Relaxed structures: Ca2Rh3Co2B4

In Ca2Rh3Co2B4, every Co atom was replaced by Ni, Cu or Pt. Each began in the structure of Ca2Rh3Co2B4, and the atoms and the lattice relaxed within its symmetry.

Ca2Rh3Co2B4 (Fmmm), relaxed in PBEsol (our DFT code):
{"group": "Fmmm", "cell": {"a": 5.256, "b": 9.663, "c": 10.757}, "sites": [["B", "16m", 0, 0.1622, 0.138], ["Ca", "8i", 0, 0, 0.3543], ["Co", "8f", 0.25, 0.25, 0.25], ["Rh", "4a", 0, 0, 0], ["Rh", "8e", 0.25, 0.25, 0]]}

Ca2Rh3Co2B4 (Fmmm), relaxed in rev-vdW-DF2 (VASP):
{"group": "Fmmm", "cell": {"a": 5.282, "b": 9.7, "c": 10.837}, "sites": [["B", "16m", 0, 0.1617, 0.1385], ["Ca", "8i", 0, 0, 0.3545], ["Co", "8f", 0.25, 0.25, 0.25], ["Rh", "4a", 0, 0, 0], ["Rh", "8e", 0.25, 0.25, 0]]}

Ca2Rh3Co2B4 (Fmmm), relaxed in BEEF-vdW (VASP):
{"group": "Fmmm", "cell": {"a": 5.338, "b": 9.802, "c": 10.909}, "sites": [["B", "16m", 0, 0.1629, 0.1377], ["Ca", "8i", 0, 0, 0.3534], ["Co", "8f", 0.25, 0.25, 0.25], ["Rh", "4a", 0, 0, 0], ["Rh", "8e", 0.25, 0.25, 0]]}

Ca2Rh3Co2B4 (Fmmm), relaxed in r2SCAN+rVV10 (our DFT code):
{"group": "Fmmm", "cell": {"a": 5.259, "b": 9.699, "c": 10.788}, "sites": [["B", "16m", 0, 0.1624, 0.1383], ["Ca", "8i", 0, 0, 0.3546], ["Co", "8f", 0.25, 0.25, 0.25], ["Rh", "4a", 0, 0, 0], ["Rh", "8e", 0.25, 0.25, 0]]}

Ca2Rh3Co2B4 (Fmmm), relaxed in HSE06 (our DFT code):
{"group": "Fmmm", "cell": {"a": 5.296, "b": 9.655, "c": 10.773}, "sites": [["B", "16m", 0, 0.1669, 0.1366], ["Ca", "8i", 0, 0, 0.3541], ["Co", "8f", 0.25, 0.25, 0.25], ["Rh", "4a", 0, 0, 0], ["Rh", "8e", 0.25, 0.25, 0]]}

Ca2Rh3Ni2B4 (Fmmm), relaxed in PBEsol (our DFT code):
{"group": "Fmmm", "cell": {"a": 5.365, "b": 9.717, "c": 10.626}, "sites": [["B", "16m", 0, 0.1614, 0.1358], ["Ca", "8i", 0, 0, 0.3534], ["Ni", "8f", 0.25, 0.25, 0.25], ["Rh", "4a", 0, 0, 0], ["Rh", "8e", 0.25, 0.25, 0]]}

Ca2Rh3Ni2B4 (Fmmm), relaxed in r2SCAN+rVV10 (our DFT code):
{"group": "Fmmm", "cell": {"a": 5.369, "b": 9.753, "c": 10.656}, "sites": [["B", "16m", 0, 0.1616, 0.136], ["Ca", "8i", 0, 0, 0.3535], ["Ni", "8f", 0.25, 0.25, 0.25], ["Rh", "4a", 0, 0, 0], ["Rh", "8e", 0.25, 0.25, 0]]}

Ca2Rh3Cu2B4 (Fmmm), relaxed in PBEsol (our DFT code):
{"group": "Fmmm", "cell": {"a": 5.391, "b": 9.576, "c": 11.094}, "sites": [["B", "16m", 0, 0.1615, 0.1311], ["Ca", "8i", 0, 0, 0.3559], ["Cu", "8f", 0.25, 0.25, 0.25], ["Rh", "4a", 0, 0, 0], ["Rh", "8e", 0.25, 0.25, 0]]}

Ca2Rh3Cu2B4 (Fmmm), relaxed in r2SCAN+rVV10 (our DFT code):
{"group": "Fmmm", "cell": {"a": 5.404, "b": 9.619, "c": 11.115}, "sites": [["B", "16m", 0, 0.1616, 0.1312], ["Ca", "8i", 0, 0, 0.3558], ["Cu", "8f", 0.25, 0.25, 0.25], ["Rh", "4a", 0, 0, 0], ["Rh", "8e", 0.25, 0.25, 0]]}

Ca2Rh3Pt2B4 (Fmmm), relaxed in PBEsol (our DFT code):
{"group": "Fmmm", "cell": {"a": 5.499, "b": 9.918, "c": 11.107}, "sites": [["B", "16m", 0, 0.156, 0.128], ["Ca", "8i", 0, 0, 0.358], ["Pt", "8f", 0.25, 0.25, 0.25], ["Rh", "4a", 0, 0, 0], ["Rh", "8e", 0.25, 0.25, 0]]}

Ca2Rh3Pt2B4 (Fmmm), relaxed in rev-vdW-DF2 (VASP):
{"group": "Fmmm", "cell": {"a": 5.541, "b": 9.934, "c": 11.19}, "sites": [["B", "16m", 0, 0.1556, 0.1286], ["Ca", "8i", 0, 0, 0.3583], ["Pt", "8f", 0.25, 0.25, 0.25], ["Rh", "4a", 0, 0, 0], ["Rh", "8e", 0.25, 0.25, 0]]}

Ca2Rh3Pt2B4 (Fmmm), relaxed in BEEF-vdW (VASP):
{"group": "Fmmm", "cell": {"a": 5.608, "b": 10.038, "c": 11.253}, "sites": [["B", "16m", 0, 0.1573, 0.1278], ["Ca", "8i", 0, 0, 0.3571], ["Pt", "8f", 0.25, 0.25, 0.25], ["Rh", "4a", 0, 0, 0], ["Rh", "8e", 0.25, 0.25, 0]]}

Ca2Rh3Pt2B4 (Fmmm), relaxed in r2SCAN+rVV10 (our DFT code):
{"group": "Fmmm", "cell": {"a": 5.512, "b": 9.935, "c": 11.147}, "sites": [["B", "16m", 0, 0.1561, 0.128], ["Ca", "8i", 0, 0, 0.358], ["Pt", "8f", 0.25, 0.25, 0.25], ["Rh", "4a", 0, 0, 0], ["Rh", "8e", 0.25, 0.25, 0]]}

Ca2Rh3Pt2B4 (Fmmm), relaxed in HSE06 (our DFT code):
{"group": "Fmmm", "cell": {"a": 5.524, "b": 9.968, "c": 11.11}, "sites": [["B", "16m", 0, 0.1578, 0.1264], ["Ca", "8i", 0, 0, 0.3573], ["Pt", "8f", 0.25, 0.25, 0.25], ["Rh", "4a", 0, 0, 0], ["Rh", "8e", 0.25, 0.25, 0]]}

Ca2Rh3Pt2B4 (Fmmm), held on the lattice of Ca2Rh3Co2B4, relaxed in r2SCAN (our DFT code):
{"group": "Fmmm", "cell": {"a": 5.274, "b": 9.735, "c": 10.806}, "sites": [["B", "16m", 0, 0.1495, 0.1309], ["Ca", "8i", 0, 0, 0.3594], ["Pt", "8f", 0.25, 0.25, 0.25], ["Rh", "4a", 0, 0, 0], ["Rh", "8e", 0.25, 0.25, 0]]}

Ca2Rh3Pt2B4 (Fmmm), held on the lattice of Ca2Rh3Co2B4, relaxed in PBEsol (our DFT code):
{"group": "Fmmm", "cell": {"a": 5.256, "b": 9.663, "c": 10.757}, "sites": [["B", "16m", 0, 0.1486, 0.1315], ["Ca", "8i", 0, 0, 0.36], ["Pt", "8f", 0.25, 0.25, 0.25], ["Rh", "4a", 0, 0, 0], ["Rh", "8e", 0.25, 0.25, 0]]}

Ca2Rh3Pt2B4 (Fmmm), held on the lattice of Ca2Rh3Co2B4, relaxed in r2SCAN+rVV10 (our DFT code):
{"group": "Fmmm", "cell": {"a": 5.259, "b": 9.699, "c": 10.788}, "sites": [["B", "16m", 0, 0.1488, 0.1314], ["Ca", "8i", 0, 0, 0.3598], ["Pt", "8f", 0.25, 0.25, 0.25], ["Rh", "4a", 0, 0, 0], ["Rh", "8e", 0.25, 0.25, 0]]}
